Relaxed crystal structures

GeSi2O6 (I212121), relaxed in PBE:
{"group": "I2_12_12_1", "cell": {"a": 5.028, "b": 5.003, "c": 22.549}, "sites": [["Si", "4c", 0, 0.25, 0.0403], ["Si", "4c", 0, 0.75, 0.1208], ["Ge", "4c", 0.5, 0.75, 0.2054], ["O", "4a", 0.6439, 0, 0.25], ["O", "8d", 0.2416, 0.8738, 0.1609], ["O", "8d", 0.1041, 0.5011, 0.0803], ["O", "4b", 0.25, 0.15, 0]]}

GeB2O5 (C2221), relaxed in PBE:
{"group": "C222_1", "cell": {"a": 6.162, "b": 7.247, "c": 10.854}, "sites": [["Ge", "4a", 0.6488, 0, 0], ["B", "8c", 0.9297, 0.2164, 0.1382], ["O", "8c", 0.8015, 0.0604, 0.1324], ["O", "8c", -0.0248, 0.3107, 0.0312], ["O", "4b", 0, 0.2786, 0.25]]}

GeSi2O6 (Fdd2), relaxed in PBE:
{"group": "Fdd2", "cell": {"a": 21.36, "b": 7.126, "c": 7.448}, "sites": [["Ge", "8a", 0, 0, 0], ["Si", "16b", 0.0842, 0.7613, 0.2605], ["O", "16b", 0.0652, 0.937, 0.1303], ["O", "16b", 0.0213, 0.1943, 0.868], ["O", "16b", 0.1386, 0.834, 0.397]]}

GeB2O5 (P-421m), relaxed in PBE:
{"group": "P-42_1m", "cell": {"a": 7.021, "c": 5.723}, "sites": [["Ge", "2a", 0, 0, 0], ["B", "4e", 0.3664, 0.8664, 0.1503], ["O", "2c", 0, 0.5, 0.9096], ["O", "8f", 0.1786, 0.9154, 0.1871]]}
